Relaxed point defects in ZrTiInN (P63mc)

Each is one defect in a periodic cell, named by the atoms that it adds and removes. Nearby atoms may have rearranged, and its site needn't be the most stable one. Unless it was free, the lattice is the bulk crystal's, which may come from another functional.

One N vacancy (In18N17Ti18Zr18), relaxed in r2SCAN:
71
Lattice="-9.5137 0 0 4.7568 -8.2391 0 0 0 14.5826" pbc="T T T"
Zr -4.757 -6.379 1.326
Zr -1.594 -6.413 1.325
Zr 1.594 -6.413 1.325
Zr -6.341 -3.661 1.325
Zr -3.172 -3.661 1.325
Zr 0 -3.652 1.325
Zr -7.903 -0.93 1.326
Zr -4.757 -0.917 1.325
Zr -1.611 -0.93 1.326
In -3.172 -7.324 3.865
In 0 -7.324 3.865
In 3.172 -7.324 3.865
In -4.757 -4.582 3.867
In -1.586 -4.577 3.865
In 1.586 -4.577 3.865
In -6.347 -1.828 3.867
In -3.167 -1.828 3.867
In 0 -1.83 3.865
Ti -4.757 -6.409 6.231
Ti -1.586 -6.408 6.235
Ti 1.586 -6.408 6.235
Ti -6.343 -3.662 6.232
Ti -3.171 -3.662 6.232
Ti 0 -3.662 6.235
Ti -7.929 -0.915 6.231
Ti -4.757 -0.915 6.232
Ti -1.585 -0.915 6.231
N -1.587 -8.238 7.262
N 1.587 -8.238 7.262
N -3.171 -5.494 7.262
N 0 -5.493 7.265
N 3.171 -5.494 7.262
N -4.757 -2.746 7.26
N -1.584 -2.746 7.262
N 1.584 -2.746 7.262
N 0 0 7.262
Zr -3.172 -7.324 8.633
Zr 0 -7.324 8.622
Zr 3.172 -7.324 8.633
Zr -4.757 -4.578 8.617
Zr -1.586 -4.577 8.622
Zr 1.586 -4.577 8.622
Zr -6.343 -1.831 8.617
Zr -3.171 -1.831 8.617
Zr 0 -1.831 8.633
In -4.757 -6.425 11.163
In -1.584 -6.408 11.153
In 1.584 -6.408 11.153
In -6.343 -3.662 11.161
In -3.17 -3.662 11.161
In 0 -3.663 11.153
In -7.943 -0.907 11.163
In -4.757 -0.914 11.161
In -1.571 -0.907 11.163
Ti -3.082 -7.272 13.527
Ti 0 -7.309 13.521
Ti 3.082 -7.272 13.527
Ti -4.757 -4.607 13.533
Ti -1.573 -4.585 13.521
Ti 1.573 -4.585 13.521
Ti 0 -1.933 13.527
Ti -6.368 -1.816 13.533
Ti -3.146 -1.816 13.533
N -4.757 -2.746 14.525
N -3.159 -5.472 14.551
N 0 -5.493 14.576
N 3.159 -5.472 14.551
N -1.598 -2.768 14.551
N 1.598 -2.768 14.551
N -6.318 0 14.551
N -3.196 0 14.551
